Relaxed structures: P6/mmm TaB2(0001) on Fm-3m ZrO2(111)

4 cells of TaB2(0001) on 3 of ZrO2(111), with [2-1-10] along [1-21]; the film is strained by +0.9% and +0.9% in the plane and −0.5% along its normal. The learned potential PET-MAD placed the film on the substrate, for up to three pairs of terminations. DFT then relaxed up to 6 Å on each side of the interface, with the rest of the substrate held and the rest of the film rigid, and the same atoms of each slab alone.

The interface (32 B, 42 O, 16 Ta and 21 Zr atoms), relaxed in r2SCAN+rVV10:
111
Lattice="0 6.2226 0 -5.3889 -3.1113 0 0 0 46.08" pbc="T T F"
O -5.386 -1.037 6.855
O -3.59 2.074 6.855
O -1.793 5.186 6.855
Zr -3.594 -0.008 7.649
Zr -1.798 3.103 7.649
Zr -0.002 6.214 7.649
O -5.387 1.035 8.389
O -1.794 1.035 8.389
O -3.591 4.146 8.389
O -3.592 -0.002 9.797
O -5.388 3.109 9.797
O -1.796 3.109 9.797
Zr -3.597 -2.076 10.543
Zr -1.801 1.035 10.543
Zr -0.004 4.146 10.543
O -5.388 -1.039 11.271
O -3.592 2.073 11.271
O -1.796 5.184 11.271
O -3.593 -2.074 12.742
O -1.796 1.037 12.742
O 0 4.148 12.742
Zr -1.796 -1.037 13.475
Zr -3.593 2.074 13.475
Zr 0 2.074 13.475
O -3.593 0 14.208
O 0 0 14.208
O -1.796 3.111 14.208
O -1.796 -1.037 15.675
O -3.593 2.074 15.675
O 0 2.074 15.675
Zr -3.593 0 16.408
Zr 0 0 16.408
Zr -1.796 3.111 16.408
O -3.593 -2.074 17.142
O -1.796 1.037 17.142
O 0 4.148 17.142
O -3.593 0 18.608
O 0 0 18.608
O -1.796 3.111 18.608
Zr -3.593 -2.074 19.341
Zr -1.796 1.037 19.341
Zr 0 4.148 19.341
O -1.796 -1.037 20.075
O -3.593 2.074 20.075
O 0 2.074 20.075
O -3.594 -2.074 21.505
O -5.388 1.037 21.547
O -1.797 1.037 21.547
Zr -5.388 -1.037 22.263
Zr -1.797 -1.036 22.268
Zr -3.594 2.075 22.265
O -5.345 -3.085 22.993
O -3.593 -0.052 22.993
O -1.841 3.138 22.99
O -1.712 -0.987 24.52
O -3.592 1.976 24.517
O -0.088 2.126 24.515
Zr -5.338 -3.069 25.232
Zr -3.609 -0.066 25.232
Zr -1.865 3.146 25.225
O -3.595 -2.073 25.716
O -5.375 1.035 26.378
O -1.787 1.043 26.379
Ta -3.57 1.055 27.91
Ta -0.874 2.589 27.898
Ta -3.579 4.149 27.857
Ta -0.896 5.689 27.91
B -5.38 -2.083 29.422
B -4.471 -0.509 29.422
B -2.687 -0.51 29.423
B -4.487 2.595 29.423
B -2.667 2.593 29.422
B -1.775 4.137 29.422
B -5.374 1.034 29.472
B -1.778 1.039 29.472
Ta -3.576 1.038 31.09
Ta -0.882 2.592 31.095
Ta -3.579 4.149 31.092
Ta -0.882 5.702 31.09
B -5.374 -2.074 32.724
B -4.476 -0.518 32.724
B -2.68 -0.518 32.724
B -5.374 1.037 32.724
B -1.782 1.037 32.724
B -4.476 2.593 32.724
B -2.68 2.593 32.724
B -1.782 4.149 32.724
Ta -3.578 1.037 34.37
Ta -0.884 2.593 34.37
Ta -3.578 4.149 34.37
Ta -0.884 5.704 34.37
B -5.375 -2.075 36
B -4.477 -0.519 36
B -2.681 -0.519 36
B -5.375 1.037 36
B -1.782 1.037 36
B -4.477 2.592 36
B -2.681 2.592 36
B -1.782 4.148 36
Ta -3.578 1.034 37.623
Ta -0.884 2.59 37.623
Ta -3.578 4.145 37.623
Ta -0.884 5.701 37.623
B -5.374 -2.077 39.238
B -4.476 -0.52 39.238
B -2.679 -0.521 39.238
B -5.374 1.034 39.238
B -1.781 1.036 39.238
B -4.476 2.591 39.238
B -2.679 2.59 39.238
B -1.781 4.147 39.238

The strained slab of P6/mmm TaB2(0001) alone (32 B and 16 Ta atoms), relaxed in r2SCAN+rVV10:
48
Lattice="0 6.2226 0 -5.3889 -3.1113 0 0 0 25.6" pbc="T T F"
Ta -3.584 -2.064 7.186
Ta -0.89 -0.508 7.186
Ta -3.584 1.048 7.186
Ta -0.89 2.603 7.186
B -5.381 -2.064 8.669
B -4.482 -0.507 8.669
B -2.687 -0.509 8.669
B -5.381 1.047 8.669
B -1.788 1.048 8.669
B -4.482 2.604 8.669
B -2.687 2.602 8.669
B -1.788 4.16 8.669
Ta -3.584 -2.064 10.328
Ta -0.89 -0.508 10.328
Ta -3.584 1.048 10.328
Ta -0.89 2.603 10.328
B -5.38 -2.064 11.971
B -4.482 -0.508 11.971
B -2.686 -0.508 11.971
B -5.38 1.048 11.971
B -1.788 1.048 11.971
B -4.482 2.603 11.971
B -2.686 2.603 11.971
B -1.788 4.159 11.971
Ta -3.584 -2.064 13.617
Ta -0.89 -0.508 13.617
Ta -3.584 1.048 13.617
Ta -0.89 2.603 13.617
B -5.382 -2.064 15.247
B -4.483 -0.509 15.246
B -2.687 -0.509 15.247
B -5.382 1.047 15.247
B -1.788 1.047 15.246
B -4.483 2.603 15.246
B -2.687 2.602 15.247
B -1.788 4.158 15.246
Ta -3.584 -2.067 16.87
Ta -0.89 -0.511 16.87
Ta -3.584 1.044 16.87
Ta -0.89 2.6 16.87
B -5.38 -2.067 18.485
B -4.482 -0.51 18.485
B -2.686 -0.511 18.485
B -5.38 1.044 18.485
B -1.787 1.046 18.485
B -4.482 2.602 18.485
B -2.686 2.6 18.485
B -1.787 4.157 18.485

The interface (32 B, 42 O, 16 Ta and 21 Zr atoms), relaxed in r2SCAN+rVV10:
111
Lattice="0 6.2226 0 -5.3889 -3.1113 0 0 0 46.08" pbc="T T F"
O -5.386 -1.037 6.881
O -3.59 2.074 6.881
O -1.793 5.186 6.881
Zr -3.594 -0.008 7.675
Zr -1.798 3.103 7.675
Zr -0.002 6.214 7.675
O -5.387 1.035 8.415
O -1.794 1.035 8.415
O -3.591 4.146 8.415
O -3.592 -0.002 9.823
O -5.388 3.109 9.823
O -1.796 3.109 9.823
Zr -3.597 -2.076 10.569
Zr -1.801 1.035 10.569
Zr -0.004 4.146 10.569
O -5.388 -1.039 11.297
O -3.592 2.073 11.297
O -1.796 5.184 11.297
O -3.593 -2.074 12.767
O -1.796 1.037 12.767
O 0 4.148 12.767
Zr -1.796 -1.037 13.501
Zr -3.593 2.074 13.501
Zr 0 2.074 13.501
O -3.593 0 14.234
O 0 0 14.234
O -1.796 3.111 14.234
O -1.796 -1.037 15.701
O -3.593 2.074 15.701
O 0 2.074 15.701
Zr -3.593 0 16.434
Zr 0 0 16.434
Zr -1.796 3.111 16.434
O -3.593 -2.074 17.167
O -1.796 1.037 17.167
O 0 4.148 17.167
O -3.593 0 18.634
O 0 0 18.634
O -1.796 3.111 18.634
Zr -3.593 -2.074 19.367
Zr -1.796 1.037 19.367
Zr 0 4.148 19.367
O -1.796 -1.037 20.101
O -3.593 2.074 20.101
O 0 2.074 20.101
O -1.797 1.038 21.516
O -3.592 -2.074 21.597
O 0 4.148 21.597
Zr -1.795 -1.028 22.302
Zr -3.587 2.071 22.302
Zr -0.008 2.068 22.301
O -0.086 0.05 23.043
O -3.506 0.052 23.044
O -1.797 3.011 23.043
O -5.237 -0.952 24.487
O -3.746 2.164 24.492
O -1.793 5.012 24.488
Zr -3.533 0.035 25.219
Zr -0.062 0.036 25.226
Zr -1.797 3.043 25.219
O -1.798 1.038 25.312
O -3.586 -2.067 26.13
O -0.001 4.14 26.13
B -5.385 1.042 27.618
B -3.594 4.145 27.618
B -0.931 -0.451 27.876
B -2.658 -0.444 27.877
B -3.516 1.029 27.878
B -0.074 1.034 27.876
B -2.647 2.533 27.878
B -0.943 2.526 27.877
Ta -4.492 -0.52 29.416
Ta -4.486 2.592 29.413
Ta -1.795 4.153 29.416
Ta -1.795 1.038 29.523
B -3.592 -2.074 31.028
B -5.387 1.039 31.028
B -5.375 -2.073 31.063
B -2.699 -0.526 31.062
B -3.603 1.037 31.062
B -2.698 2.605 31.062
B -0.893 2.602 31.062
B -0.891 5.694 31.063
Ta -4.49 -0.518 32.682
Ta -1.795 1.038 32.682
Ta -4.49 2.594 32.682
Ta -1.795 4.149 32.682
B -5.388 -2.073 34.329
B -3.591 -2.073 34.329
B -2.693 -0.517 34.329
B -0.897 -0.517 34.329
B -5.388 1.038 34.329
B -3.591 1.038 34.329
B -2.693 2.594 34.329
B -0.897 2.594 34.329
Ta -4.491 -0.52 35.969
Ta -1.796 1.036 35.969
Ta -4.491 2.592 35.969
Ta -1.796 4.147 35.969
B -3.594 -2.074 37.643
B -2.695 -0.519 37.642
B -0.899 -0.518 37.643
B -3.594 1.038 37.643
B 0 1.036 37.642
B -2.695 2.592 37.642
B -0.899 2.593 37.643
B 0 4.147 37.642
Ta -4.489 -0.519 39.186
Ta -1.795 1.037 39.186
Ta -4.489 2.592 39.186
Ta -1.795 4.148 39.186

The strained slab of P6/mmm TaB2(0001) alone (32 B and 16 Ta atoms), relaxed in r2SCAN+rVV10:
48
Lattice="0 6.2226 0 -5.3889 -3.1113 0 0 0 25.6" pbc="T T F"
B -3.598 -2.065 7.103
B -2.699 -0.508 7.102
B -0.903 -0.509 7.102
B -3.598 1.046 7.102
B -0.004 1.048 7.102
B -2.699 2.604 7.102
B -0.903 2.602 7.102
B -0.004 4.159 7.102
Ta -4.496 -0.508 8.748
Ta -1.801 1.047 8.748
Ta -4.496 2.603 8.748
Ta -1.801 4.158 8.748
B -3.597 -2.063 10.345
B -2.7 -0.509 10.345
B -0.902 -0.508 10.345
B -3.597 1.048 10.345
B -0.005 1.046 10.345
B -2.7 2.602 10.345
B -0.902 2.604 10.345
B -0.005 4.158 10.345
Ta -4.496 -0.508 11.982
Ta -1.801 1.047 11.982
Ta -4.496 2.603 11.982
Ta -1.801 4.159 11.982
B -3.598 -2.064 13.629
B -2.699 -0.509 13.629
B -0.903 -0.508 13.629
B -3.598 1.047 13.629
B -0.005 1.047 13.629
B -2.699 2.603 13.629
B -0.903 2.603 13.629
B -0.005 4.159 13.629
Ta -4.497 -0.511 15.269
Ta -1.802 1.045 15.269
Ta -4.497 2.601 15.269
Ta -1.802 4.156 15.269
B -3.6 -2.065 16.943
B -2.7 -0.51 16.942
B -0.905 -0.509 16.943
B -3.6 1.047 16.943
B -0.006 1.045 16.942
B -2.7 2.601 16.942
B -0.905 2.602 16.943
B -0.006 4.157 16.942
Ta -4.495 -0.51 18.485
Ta -1.801 1.046 18.485
Ta -4.495 2.601 18.485
Ta -1.801 4.157 18.485
